Relaxed point defects in GeIn2TeSe (P3m1)

Each is one defect in a periodic cell, named by the atoms that it adds and removes. Nearby atoms may have rearranged, and its site needn't be the most stable one. Unless it was free, the lattice is the bulk crystal's, which may come from another functional.

One interstitial Ge atom (Ge15In28Se14Te14, charge +2), relaxed in r2SCAN+rVV10:
71
Lattice="8.2542 7.1484 0 10.3178 -3.5742 0 4.1271 0 -20.6952" pbc="T T T"
Ge 14.414 -1.237 -20.296
Ge 16.478 2.332 -20.286
Ge 20.599 2.336 -20.302
Ge 14.42 5.904 -20.296
Ge 10.285 -1.265 -20.249
Ge 8.205 2.35 -20.237
Ge 12.371 2.341 -20.248
In 14.416 -1.22 -17.672
In 16.493 2.334 -17.661
In 20.61 2.335 -17.678
In 14.442 5.913 -17.671
In 10.301 -1.251 -17.631
In 12.375 2.342 -17.632
In 8.225 2.353 -17.617
Te 8.236 -0.052 -16.183
Te 12.361 -0.051 -16.18
Te 4.106 -0.047 -16.229
Te 16.464 -0.044 -16.175
Te 10.309 3.536 -16.185
Te 14.441 3.534 -16.188
Te 18.556 3.505 -16.183
Se 6.182 -1.177 -13.031
Se 10.326 -1.179 -13.01
Se 14.428 -1.154 -13.025
Se 8.248 2.412 -13.027
Se 12.359 2.404 -12.971
Se 16.494 2.432 -13.009
Se 10.275 5.966 -13.017
In 4.104 0.013 -11.88
In 8.252 0.016 -11.851
In 12.377 0.005 -11.797
In 16.502 0.034 -11.849
In 10.286 3.592 -11.794
In 14.431 3.605 -11.803
In 18.556 3.594 -11.777
In 4.072 -0.017 -9.086
In 8.293 -0.004 -9.055
In 6.209 3.642 -9.054
In 12.303 0.044 -8.978
In 14.448 3.511 -8.984
In 10.35 3.631 -8.976
In 18.564 3.588 -8.966
Se 14.476 -1.191 -7.831
Se 6.182 -1.145 -7.822
Se 8.229 2.384 -7.793
Se 10.291 -1.175 -7.728
Se 12.367 2.406 -7.721
Se 16.508 2.389 -7.723
Se 10.323 5.998 -7.735
Ge 6.101 1.167 -6.119
Te 12.304 -0.013 -4.561
Te 14.446 3.52 -4.571
Te 10.314 3.597 -4.553
Te 18.556 3.566 -4.506
Te 4.098 -0.004 -4.442
Te 8.198 -0.01 -4.435
Te 6.169 3.551 -4.431
In 8.201 -2.491 -2.998
In 12.287 -2.322 -2.979
In 14.32 1.16 -3.013
In 10.325 1.26 -3.01
In 12.419 4.655 -3.012
In 8.319 4.772 -2.983
In 6.156 1.174 -2.815
Ge 8.23 -2.399 -0.377
Ge 2.05 1.17 -0.364
Ge 10.295 1.171 -0.384
Ge 14.42 1.164 -0.383
Ge 8.229 4.737 -0.366
Ge 12.367 4.74 -0.385
Ge 6.166 1.169 -0.229

One interstitial Ge atom (Ge15In28Se14Te14, charge +4), loosely relaxed in r2SCAN+rVV10:
71
Lattice="8.2542 7.1484 0 10.3178 -3.5742 0 4.1271 0 -20.6952" pbc="T T T"
Ge 14.458 -1.16 -20.604
Ge 10.306 -1.223 -20.461
Ge 16.491 2.345 -20.512
Ge 8.274 2.36 -20.468
Ge 12.436 2.351 -20.525
Ge 20.674 2.37 -20.429
Ge 14.446 5.941 -20.363
Ge 14.48 0.087 -18.323
In 10.242 -1.379 -17.853
In 8.331 2.166 -17.871
In 12.495 2.561 -17.881
In 20.623 2.362 -17.819
In 16.37 2.462 -17.85
In 14.5 5.988 -17.724
Te 12.431 -0.093 -16.506
Te 16.486 -0.152 -16.42
Te 10.298 3.465 -16.399
Te 18.534 3.434 -16.306
Te 8.35 -0.086 -16.222
Te 14.454 3.545 -16.17
Te 12.364 6.632 -15.994
In 14.412 -1.528 -15.131
Se 10.296 -1.173 -12.999
Se 8.233 2.38 -13.008
Se 12.368 2.395 -13.001
Se 16.517 2.392 -12.987
Se 6.192 -1.208 -12.925
Se 10.274 5.961 -12.943
Se 14.425 -1.193 -12.574
In 10.295 3.552 -11.759
In 8.237 0.011 -11.726
In 12.174 0.116 -11.658
In 16.687 0.109 -11.653
In 14.446 3.528 -11.728
In 18.55 3.611 -11.721
In 4.105 -0.22 -11.615
In 10.3 3.573 -8.952
In 8.241 0.003 -8.926
In 12.342 0.02 -8.879
In 6.207 3.595 -8.871
In 14.437 3.569 -8.934
In 18.545 3.592 -8.928
In 4.111 -0.033 -8.849
Se 14.435 -1.177 -7.758
Se 6.197 -1.2 -7.707
Se 10.292 -1.18 -7.701
Se 8.26 2.383 -7.712
Se 12.366 2.416 -7.719
Se 16.493 2.411 -7.701
Se 10.27 5.952 -7.723
Te 10.331 3.652 -4.692
Te 8.233 -0.013 -4.638
Te 12.461 -0.014 -4.619
Te 18.58 3.594 -4.596
Te 4.141 0.021 -4.526
Te 6.214 3.592 -4.543
Te 14.455 3.582 -4.535
In 10.343 1.234 -3.352
In 8.292 -2.36 -3.141
In 2.044 1.205 -3.133
In 6.234 1.199 -3.129
In 14.463 1.194 -3.104
In 8.305 4.78 -3.149
In 12.361 4.751 -3.14
Ge 10.349 1.225 -0.731
Ge 8.261 -2.378 -0.494
Ge 2.091 1.184 -0.485
Ge 6.227 1.184 -0.497
Ge 14.479 1.206 -0.47
Ge 8.295 4.789 -0.522
Ge 12.369 4.777 -0.512

One interstitial Ge atom (Ge15In28Se14Te14, charge -2), loosely relaxed in r2SCAN+rVV10:
71
Lattice="8.2542 7.1484 0 10.3178 -3.5742 0 4.1271 0 -20.6952" pbc="T T T"
Ge 16.558 2.462 -20.379
Ge 10.365 -1.131 -20.283
Ge 14.486 -1.134 -20.286
Ge 8.315 2.432 -20.337
Ge 12.428 2.44 -20.318
Ge 20.669 2.435 -20.315
Ge 14.5 6.007 -20.326
In 16.581 2.492 -17.781
In 14.492 -1.122 -17.659
In 8.337 2.449 -17.723
In 12.407 2.414 -17.697
In 20.655 2.437 -17.693
In 14.502 5.999 -17.705
In 10.369 -1.112 -17.645
Te 16.602 0.128 -16.314
Te 14.508 3.607 -16.252
Te 4.168 0.02 -16.242
Te 8.284 0.077 -16.202
Te 10.372 3.631 -16.201
Te 18.599 3.629 -16.199
Te 12.441 0.067 -16.141
Se 5.375 2.025 -13.659
Ge 13.239 -1.799 -13.601
Se 12.334 2.426 -12.87
Se 10.034 5.651 -12.854
Se 10.084 -1.278 -12.762
Se 16.396 2.342 -12.831
Se 14.245 5.858 -12.805
Se 8.468 2.24 -12.73
In 12.426 -0.059 -11.819
In 16.597 -0.099 -11.762
In 3.817 0.051 -11.791
In 18.483 3.485 -11.656
In 8.047 -0.112 -11.616
In 14.363 3.526 -11.612
In 10.38 3.463 -11.482
In 4.073 -0.07 -8.969
In 12.272 0.025 -8.999
In 6.1 3.499 -8.96
In 18.514 3.526 -8.875
In 8.142 -0.081 -8.845
In 14.352 3.521 -8.827
In 10.292 3.542 -8.733
Se 10.254 -1.223 -7.677
Se 14.346 -1.216 -7.747
Se 8.147 2.339 -7.663
Se 16.444 2.297 -7.689
Se 6.102 -1.251 -7.587
Se 10.249 5.96 -7.603
Se 12.337 2.329 -7.541
Te 4.171 0.096 -4.528
Te 8.311 0.056 -4.525
Te 12.436 0.054 -4.509
Te 6.255 3.635 -4.515
Te 10.368 3.642 -4.48
Te 14.524 3.64 -4.525
Te 18.614 3.652 -4.497
In 14.509 1.252 -3.056
In 12.464 4.854 -3.072
In 8.304 -2.311 -3.018
In 6.253 1.246 -3.049
In 10.369 1.238 -3.037
In 2.114 1.256 -3.02
In 8.301 4.841 -3.027
Ge 12.447 4.869 -0.457
Ge 8.301 -2.298 -0.398
Ge 2.113 1.27 -0.403
Ge 6.257 1.257 -0.433
Ge 10.368 1.263 -0.422
Ge 14.499 1.268 -0.443
Ge 8.303 4.851 -0.413

One interstitial Ge atom (Ge15In28Se14Te14, charge -4), loosely relaxed in r2SCAN+rVV10:
71
Lattice="8.2542 7.1484 0 10.3178 -3.5742 0 4.1271 0 -20.6952" pbc="T T T"
Ge 10.401 -1.285 -20.402
Ge 12.459 2.283 -20.397
Ge 20.7 2.308 -20.411
Ge 14.528 5.902 -20.379
Ge 14.519 -1.241 -20.299
Ge 16.547 2.291 -20.285
Ge 8.325 2.339 -20.216
In 10.414 -1.418 -17.792
In 12.395 2.267 -17.777
In 14.568 5.837 -17.756
In 10.44 5.867 -17.793
In 14.884 -0.849 -17.666
In 16.379 1.75 -17.641
In 8.13 2.397 -17.484
Te 4.247 0.09 -16.464
Te 18.521 3.287 -16.433
Te 8.406 -0.183 -16.284
Te 12.464 -0.153 -16.34
Te 14.48 3.431 -16.317
Te 10.455 3.516 -16.243
Te 16.932 -0.316 -15.197
Ge 8.442 2.373 -13.466
Se 10.114 -1.314 -13.079
Se 5.885 -0.99 -13.092
Se 12.394 2.404 -13.075
Se 16.24 2.645 -13.12
Se 14.174 -1.077 -13.013
Se 10.206 6.094 -13.016
In 8.082 0.157 -12.051
In 10.265 3.647 -11.986
In 12.047 0 -11.883
In 3.933 0.206 -11.77
In 18.345 3.467 -11.815
In 14.285 3.842 -11.832
In 15.207 0.797 -11.216
Se 7.333 3.286 -11.138
In 8.241 0.004 -9.197
In 10.347 3.508 -9.156
In 12.437 0.063 -9.112
In 14.454 3.556 -9.059
In 4.064 0.01 -9.004
In 18.517 3.576 -9.044
In 6.328 3.565 -8.611
Se 10.303 -1.178 -7.903
Se 6.159 -1.126 -7.853
Se 10.245 5.898 -7.868
Se 12.425 2.399 -7.805
Se 14.327 -1.237 -7.721
Se 8.518 2.211 -7.661
Se 16.486 2.581 -7.633
Te 4.208 -0.034 -4.564
Te 8.341 -0.033 -4.649
Te 12.461 -0.023 -4.568
Te 14.545 3.544 -4.571
Te 10.422 3.566 -4.607
Te 6.28 3.531 -4.522
Te 18.7 3.57 -4.528
In 8.352 -2.378 -3.097
In 6.295 1.104 -3.072
In 10.369 1.171 -3.126
In 14.513 1.158 -3.059
In 8.376 4.733 -3.085
In 12.475 4.711 -3.079
In 2.197 1.185 -3.027
Ge 8.362 -2.414 -0.474
Ge 10.403 1.129 -0.511
Ge 8.342 4.707 -0.469
Ge 12.459 4.684 -0.459
Ge 6.24 1.136 -0.444
Ge 14.483 1.139 -0.442
Ge 2.149 1.193 -0.413

One interstitial Ge atom (Ge15In28Se14Te14, charge +3, atomic moments summing to 0.6 μB), loosely relaxed in r2SCAN+rVV10:
71
Lattice="8.2542 7.1484 0 10.3178 -3.5742 0 4.1271 0 -20.6952" pbc="T T T"
Ge 14.461 -1.192 -20.512
Ge 16.509 2.349 -20.489
Ge 8.274 2.354 -20.459
Ge 12.424 2.352 -20.492
Ge 10.312 -1.227 -20.445
Ge 20.671 2.37 -20.411
Ge 14.452 5.94 -20.378
Ge 14.476 0.12 -18.315
In 8.335 2.16 -17.865
In 12.446 2.571 -17.862
In 10.253 -1.394 -17.838
In 20.612 2.352 -17.797
In 16.417 2.462 -17.845
In 14.505 5.979 -17.742
Te 12.397 -0.07 -16.472
Te 16.521 -0.14 -16.397
Te 18.551 3.444 -16.255
Te 10.268 3.473 -16.344
Te 8.342 -0.098 -16.217
Te 14.459 3.529 -16.197
Te 12.378 6.618 -15.989
In 14.415 -1.521 -15.208
Se 10.293 -1.172 -13.003
Se 8.241 2.38 -13.014
Se 12.37 2.4 -13.014
Se 16.514 2.396 -12.997
Se 10.273 5.965 -12.95
Se 6.194 -1.201 -12.935
Se 14.428 -1.189 -12.627
In 10.299 3.556 -11.767
In 8.24 0.013 -11.73
In 12.192 0.11 -11.681
In 16.677 0.103 -11.678
In 14.444 3.534 -11.739
In 18.548 3.612 -11.727
In 4.107 -0.198 -11.639
In 10.298 3.575 -8.962
In 4.108 -0.025 -8.869
In 8.24 0.008 -8.934
In 12.344 0.025 -8.898
In 6.202 3.597 -8.893
In 14.43 3.573 -8.944
In 18.543 3.594 -8.935
Se 14.432 -1.174 -7.77
Se 6.193 -1.197 -7.722
Se 10.295 -1.176 -7.716
Se 8.255 2.39 -7.725
Se 12.361 2.415 -7.73
Se 16.488 2.41 -7.717
Se 10.272 5.955 -7.735
Te 10.326 3.626 -4.66
Te 4.137 0.023 -4.551
Te 8.247 -0.012 -4.634
Te 12.445 -0.004 -4.614
Te 6.213 3.588 -4.556
Te 18.577 3.591 -4.599
Te 14.458 3.583 -4.545
In 10.338 1.216 -3.284
In 8.289 -2.362 -3.133
In 2.048 1.206 -3.135
In 6.231 1.19 -3.132
In 14.466 1.191 -3.106
In 8.295 4.781 -3.138
In 12.364 4.761 -3.141
Ge 10.35 1.207 -0.668
Ge 8.265 -2.379 -0.496
Ge 2.093 1.185 -0.501
Ge 6.224 1.18 -0.508
Ge 14.487 1.202 -0.481
Ge 8.289 4.785 -0.515
Ge 12.38 4.774 -0.518

One interstitial Ge atom (Ge15In28Se14Te14, charge -1, atomic moments summing to 0.5 μB), loosely relaxed in r2SCAN+rVV10:
71
Lattice="8.2542 7.1484 0 10.3178 -3.5742 0 4.1271 0 -20.6952" pbc="T T T"
Ge 10.374 -1.145 -20.256
Ge 14.488 -1.144 -20.287
Ge 8.314 2.425 -20.302
Ge 12.433 2.436 -20.303
Ge 16.561 2.436 -20.324
Ge 20.675 2.421 -20.303
Ge 14.506 5.995 -20.313
In 14.507 -1.147 -17.666
In 8.346 2.419 -17.684
In 12.425 2.432 -17.681
In 20.657 2.404 -17.686
In 16.571 2.456 -17.714
In 14.536 5.969 -17.697
In 10.386 -1.144 -17.619
Te 4.185 -0.01 -16.264
Te 16.596 0.067 -16.258
Te 8.298 0.047 -16.178
Te 10.379 3.614 -16.17
Te 14.511 3.594 -16.204
Te 18.614 3.597 -16.177
Te 12.468 0.056 -16.132
Ge 12.987 -1.803 -13.761
Se 5.151 1.896 -13.472
Se 16.452 2.302 -12.9
Se 12.349 2.359 -12.888
Se 10.229 5.91 -12.888
Se 9.99 -1.241 -12.834
Se 8.383 2.326 -12.824
Se 14.34 5.75 -12.85
In 12.326 -0.128 -11.824
In 4.103 0.028 -11.761
In 16.569 -0.071 -11.725
In 18.484 3.539 -11.696
In 8.034 -0.037 -11.637
In 14.408 3.429 -11.633
In 10.374 3.547 -11.637
In 4.073 0.034 -8.954
In 12.255 0.025 -9.013
In 8.148 -0.021 -8.866
In 6.099 3.541 -8.928
In 14.364 3.518 -8.855
In 10.288 3.556 -8.864
In 18.502 3.557 -8.912
Se 6.078 -1.217 -7.675
Se 10.233 -1.202 -7.7
Se 14.335 -1.171 -7.726
Se 16.46 2.339 -7.682
Se 8.17 2.386 -7.689
Se 10.277 5.986 -7.713
Se 12.316 2.348 -7.618
Te 4.172 0.079 -4.494
Te 8.297 0.063 -4.489
Te 12.424 0.052 -4.494
Te 6.243 3.633 -4.485
Te 10.371 3.643 -4.476
Te 14.51 3.633 -4.502
Te 18.618 3.656 -4.498
In 8.302 -2.323 -3.007
In 6.243 1.249 -3.009
In 10.367 1.245 -3.017
In 14.489 1.243 -3.029
In 2.11 1.251 -3.003
In 8.305 4.847 -3.023
In 12.454 4.836 -3.032
Ge 8.305 -2.313 -0.382
Ge 2.12 1.26 -0.383
Ge 6.254 1.251 -0.392
Ge 10.374 1.258 -0.399
Ge 14.499 1.257 -0.413
Ge 8.309 4.845 -0.407
Ge 12.456 4.845 -0.413

One interstitial Ge atom (Ge15In28Se14Te14, charge -3, atomic moments summing to 0.5 μB), loosely relaxed in r2SCAN+rVV10:
71
Lattice="8.2542 7.1484 0 10.3178 -3.5742 0 4.1271 0 -20.6952" pbc="T T T"
Ge 10.41 -1.284 -20.369
Ge 12.471 2.288 -20.386
Ge 20.71 2.305 -20.395
Ge 14.538 5.89 -20.362
Ge 14.538 -1.24 -20.291
Ge 16.56 2.286 -20.274
Ge 8.304 2.335 -20.243
In 10.45 -1.38 -17.759
In 12.464 2.278 -17.77
In 10.439 5.924 -17.782
In 14.891 -0.873 -17.653
In 14.573 5.86 -17.741
In 16.425 1.826 -17.621
In 8.236 2.372 -17.542
Te 4.253 0.084 -16.43
Te 18.553 3.342 -16.381
Te 8.423 -0.153 -16.274
Te 12.505 -0.126 -16.312
Te 10.489 3.541 -16.297
Te 14.515 3.467 -16.294
Te 16.946 -0.262 -15.37
Se 12.471 2.366 -13.166
Ge 8.206 2.458 -13.209
Se 16.248 2.653 -13.155
Se 10.116 -1.312 -13.081
Se 5.922 -1.003 -13.123
Se 14.229 -1.093 -13.008
Se 10.25 6.059 -13.035
In 10.357 3.562 -12.093
In 8.104 0.101 -12.015
In 12.07 -0.008 -11.922
In 14.294 3.846 -11.862
In 3.967 0.175 -11.789
In 18.372 3.404 -11.836
In 15.172 0.83 -11.231
Se 7.393 3.568 -11.077
In 8.209 -0.011 -9.162
In 10.302 3.507 -9.237
In 12.372 0.065 -9.136
In 14.413 3.546 -9.082
In 18.519 3.575 -9.067
In 4.062 -0.027 -9.02
In 6.261 3.542 -8.578
Se 10.281 -1.184 -7.892
Se 10.238 5.88 -7.896
Se 6.145 -1.157 -7.833
Se 14.298 -1.247 -7.762
Se 12.381 2.392 -7.835
Se 8.463 2.236 -7.681
Se 16.476 2.54 -7.683
Te 4.189 -0.057 -4.554
Te 8.299 -0.042 -4.577
Te 12.442 -0.046 -4.581
Te 10.406 3.544 -4.597
Te 6.254 3.518 -4.513
Te 14.523 3.532 -4.546
Te 18.664 3.549 -4.542
In 8.339 -2.413 -3.07
In 14.482 1.137 -3.058
In 10.371 1.154 -3.114
In 8.358 4.718 -3.084
In 12.451 4.695 -3.059
In 6.242 1.11 -3.039
In 2.162 1.163 -3.047
Ge 10.417 1.131 -0.499
Ge 8.351 4.71 -0.464
Ge 8.373 -2.418 -0.448
Ge 6.244 1.143 -0.408
Ge 14.497 1.143 -0.438
Ge 2.146 1.17 -0.427
Ge 12.474 4.683 -0.437

One interstitial Te atom (Ge14In28Se14Te15, charge +2), loosely relaxed in r2SCAN+rVV10:
71
Lattice="8.2542 7.1484 0 10.3178 -3.5742 0 4.1271 0 -20.6952" pbc="T T T"
Ge 10.365 -1.159 -20.482
Ge 14.54 -1.196 -20.463
Ge 8.297 2.447 -20.462
Ge 12.471 2.438 -20.442
Ge 16.531 2.467 -20.386
Ge 20.707 2.466 -20.388
Te 7.011 -0.708 -18.43
In 14.493 -1.328 -17.826
In 9.946 -1.204 -17.831
In 8.075 2.129 -17.808
In 16.416 2.444 -17.75
In 20.63 2.421 -17.757
In 12.403 2.484 -17.816
Te 12.279 -0.056 -16.642
Te 10.213 3.532 -16.46
Te 16.476 -0.036 -16.341
Te 18.493 3.6 -16.31
Te 3.805 0.134 -15.932
Te 14.367 3.217 -15.936
Te 8.617 0.237 -15.562
In 14.475 5.978 -15.563
Se 14.354 -1.181 -12.885
Se 12.258 2.36 -12.88
Se 16.436 2.361 -12.874
Se 10.201 5.928 -12.891
Se 10.229 -1.231 -12.83
Se 8.16 2.382 -12.828
Se 6.081 -1.208 -12.708
In 12.292 -0.019 -11.662
In 3.922 0.038 -11.638
In 8.236 0.022 -11.591
In 16.408 -0.015 -11.641
In 14.344 3.442 -11.641
In 18.481 3.529 -11.629
In 10.23 3.571 -11.634
In 4.041 0.011 -8.858
In 12.307 0.004 -8.878
In 6.127 3.571 -8.864
In 10.23 3.593 -8.855
In 14.384 3.562 -8.866
In 8.188 0.015 -8.815
In 18.513 3.575 -8.85
Se 6.11 -1.191 -7.688
Se 10.256 -1.183 -7.652
Se 14.373 -1.175 -7.668
Se 12.303 2.4 -7.688
Se 16.447 2.382 -7.668
Se 8.178 2.403 -7.632
Se 10.253 5.974 -7.634
Te 12.475 0.19 -4.664
Te 14.606 3.612 -4.686
Te 4.264 0.094 -4.631
Te 10.359 3.627 -4.592
Te 18.645 3.652 -4.594
Te 8.341 0.079 -4.544
Te 6.253 3.662 -4.488
In 12.491 -2.217 -3.32
In 12.528 4.79 -3.313
In 8.324 -2.322 -3.132
In 6.281 1.253 -3.091
In 10.419 1.254 -3.106
In 14.499 1.31 -3.074
In 8.36 4.865 -3.118
Ge 2.16 1.364 -0.726
Ge 12.535 4.781 -0.716
Ge 8.33 -2.304 -0.509
Ge 10.406 1.236 -0.487
Ge 6.258 1.272 -0.462
Ge 8.313 4.844 -0.486
Ge 14.503 1.309 -0.439
Ge 10.467 6.057 -0.219

One interstitial Te atom (Ge14In28Se14Te15, charge +4), relaxed in r2SCAN+rVV10:
71
Lattice="8.2542 7.1484 0 10.3178 -3.5742 0 4.1271 0 -20.6952" pbc="T T T"
Ge 14.451 -1.202 -20.275
Ge 16.51 2.361 -20.267
Ge 20.627 2.36 -20.294
Ge 14.454 5.925 -20.285
Ge 10.315 -1.245 -20.191
Ge 8.225 2.381 -20.152
Ge 12.408 2.37 -20.205
In 20.647 2.346 -17.663
In 14.493 5.928 -17.652
In 10.336 -1.237 -17.575
In 14.451 -1.178 -17.648
In 12.424 2.37 -17.592
In 16.534 2.357 -17.63
In 8.251 2.385 -17.536
Te 4.149 -0.024 -16.254
Te 12.397 -0.023 -16.159
Te 18.604 3.509 -16.167
Te 10.359 3.564 -16.156
Te 14.489 3.56 -16.169
Te 8.265 -0.036 -16.148
Te 16.484 -0.008 -16.137
Se 6.165 -1.202 -13.071
Se 14.415 -1.169 -13.061
Se 8.254 2.408 -13.058
Se 10.34 -1.204 -13.027
Se 16.491 2.452 -13.025
Se 10.252 5.942 -13.022
Se 12.346 2.395 -12.921
In 4.093 -0.004 -11.941
In 8.245 -0.004 -11.939
In 16.491 0.032 -11.932
In 12.38 -0.028 -11.818
In 10.256 3.585 -11.799
In 14.436 3.61 -11.814
In 18.552 3.584 -11.772
In 8.309 -0.053 -9.172
In 4.047 -0.033 -9.174
In 6.207 3.672 -9.167
In 12.248 0.032 -9
In 14.466 3.454 -8.999
In 18.565 3.583 -8.976
In 10.394 3.67 -8.984
Se 14.49 -1.196 -7.933
Se 6.182 -1.143 -7.916
Se 8.205 2.352 -7.923
Se 10.252 -1.175 -7.739
Se 16.524 2.349 -7.737
Se 12.371 2.387 -7.744
Se 10.34 6.018 -7.738
Te 6.164 1.195 -6.108
Te 12.307 0.014 -4.577
Te 14.504 3.509 -4.561
Te 10.381 3.641 -4.576
Te 18.607 3.59 -4.508
Te 4.121 0.029 -4.386
Te 8.193 0.011 -4.298
Te 6.221 3.57 -4.339
In 14.292 1.164 -2.972
In 10.392 1.343 -2.982
In 12.495 4.636 -2.982
In 8.245 -2.561 -2.942
In 12.257 -2.235 -2.924
In 8.446 4.825 -2.947
In 6.144 1.199 -2.668
Ge 10.322 1.199 -0.353
Ge 12.407 4.773 -0.351
Ge 8.265 -2.361 -0.322
Ge 2.093 1.195 -0.311
Ge 14.449 1.175 -0.335
Ge 8.254 4.758 -0.327
Ge 6.185 1.197 -0.101

One interstitial Te atom (Ge14In28Se14Te15, charge -2), relaxed in r2SCAN+rVV10:
71
Lattice="8.2542 7.1484 0 10.3178 -3.5742 0 4.1271 0 -20.6952" pbc="T T T"
Ge 10.326 -1.183 -20.206
Ge 14.431 -1.186 -20.245
Ge 8.248 2.388 -20.228
Ge 12.38 2.389 -20.244
Ge 16.484 2.396 -20.215
Ge 20.627 2.395 -20.227
Ge 14.431 5.968 -20.225
In 10.362 -1.191 -17.588
In 14.427 -1.167 -17.634
In 8.258 2.424 -17.612
In 12.4 2.399 -17.63
In 16.484 2.418 -17.603
In 20.635 2.414 -17.613
In 14.416 5.968 -17.603
Te 8.26 0.011 -16.172
Te 16.486 0.014 -16.159
Te 10.346 3.593 -16.161
Te 4.114 0.036 -16.129
Te 12.4 0.033 -16.114
Te 14.433 3.589 -16.109
Te 18.563 3.565 -16.117
Se 8.268 2.822 -13.225
Se 10.423 -1.157 -13.017
Se 6.111 -1.129 -13.032
Se 14.473 -1.076 -12.825
Se 12.391 2.514 -12.847
Se 16.491 2.555 -12.796
Se 10.307 6.146 -12.833
In 8.276 0.269 -12.355
In 12.358 0.124 -11.667
In 10.3 3.719 -11.678
In 4.161 0.09 -11.636
In 16.583 0.107 -11.646
In 14.504 3.778 -11.523
In 18.489 3.751 -11.493
Se 8.264 1.102 -9.97
In 8.293 -1.452 -9.428
In 12.253 -0.111 -8.888
In 4.319 -0.014 -8.851
In 10.225 3.484 -8.876
In 6.227 3.586 -8.853
In 14.222 3.535 -8.757
In 18.773 3.405 -8.721
Se 14.427 -1.163 -7.746
Se 16.433 2.461 -7.723
Se 12.227 2.232 -7.613
Se 10.578 5.882 -7.618
Se 10.402 -1.376 -7.548
Se 6.205 -1.272 -7.539
Te 8.201 2.758 -7.101
Te 8.247 0.01 -4.452
Te 4.132 0.021 -4.417
Te 12.384 0.021 -4.43
Te 6.13 3.613 -4.381
Te 10.356 3.622 -4.375
Te 14.431 3.579 -4.413
Te 18.566 3.582 -4.436
In 8.248 -2.364 -2.972
In 2.059 1.208 -2.966
In 6.194 1.2 -2.953
In 10.307 1.197 -2.973
In 8.24 4.783 -2.961
In 14.409 1.215 -2.903
In 12.405 4.793 -2.909
Ge 8.254 -2.354 -0.351
Ge 10.319 1.22 -0.353
Ge 2.066 1.227 -0.34
Ge 6.197 1.218 -0.331
Ge 14.431 1.233 -0.299
Ge 8.252 4.799 -0.341
Ge 12.394 4.81 -0.299

One interstitial Te atom (Ge14In28Se14Te15, charge +1, atomic moments summing to 0.6 μB), loosely relaxed in r2SCAN+rVV10:
71
Lattice="8.2542 7.1484 0 10.3178 -3.5742 0 4.1271 0 -20.6952" pbc="T T T"
Ge 10.348 -1.157 -20.445
Ge 14.531 -1.207 -20.444
Ge 8.291 2.422 -20.426
Ge 12.463 2.433 -20.415
Ge 16.524 2.466 -20.382
Ge 20.704 2.459 -20.381
Te 6.954 -0.75 -18.457
In 14.499 -1.312 -17.807
In 9.961 -1.178 -17.8
In 8.101 2.117 -17.779
In 12.41 2.493 -17.791
In 20.661 2.423 -17.749
In 16.421 2.457 -17.743
Te 12.311 -0.041 -16.587
Te 10.238 3.557 -16.414
Te 16.496 -0.026 -16.339
Te 18.513 3.602 -16.314
Te 3.819 0.149 -15.916
Te 14.385 3.231 -15.908
Te 8.641 0.252 -15.576
In 14.492 5.994 -15.631
Se 14.368 -1.167 -12.897
Se 12.261 2.367 -12.895
Se 16.447 2.369 -12.883
Se 10.212 5.933 -12.895
Se 10.255 -1.241 -12.834
Se 8.163 2.406 -12.837
Se 6.099 -1.199 -12.734
In 3.947 0.045 -11.66
In 12.308 -0.009 -11.668
In 14.351 3.456 -11.663
In 8.251 0.03 -11.624
In 16.415 -0.002 -11.641
In 18.494 3.527 -11.627
In 10.239 3.577 -11.64
In 4.041 0.014 -8.874
In 12.314 0.009 -8.885
In 6.115 3.574 -8.867
In 10.238 3.595 -8.86
In 14.382 3.564 -8.884
In 18.514 3.571 -8.85
In 8.195 0.016 -8.844
Se 6.115 -1.188 -7.707
Se 10.26 -1.178 -7.665
Se 14.367 -1.18 -7.668
Se 8.178 2.401 -7.652
Se 12.31 2.403 -7.689
Se 16.442 2.385 -7.674
Se 10.26 5.974 -7.639
Te 12.463 0.183 -4.65
Te 14.598 3.606 -4.674
Te 4.249 0.084 -4.632
Te 10.346 3.622 -4.596
Te 18.638 3.656 -4.602
Te 8.328 0.074 -4.548
Te 6.216 3.641 -4.527
In 12.483 -2.226 -3.299
In 12.516 4.784 -3.301
In 8.32 -2.324 -3.119
In 6.266 1.25 -3.086
In 10.402 1.25 -3.094
In 14.496 1.299 -3.057
In 8.313 4.849 -3.149
Ge 2.15 1.344 -0.712
Ge 12.522 4.784 -0.711
Ge 8.313 -2.307 -0.5
Ge 10.396 1.23 -0.476
Ge 6.255 1.268 -0.467
Ge 8.28 4.819 -0.533
Ge 14.496 1.29 -0.419
Ge 10.42 6.025 -0.222
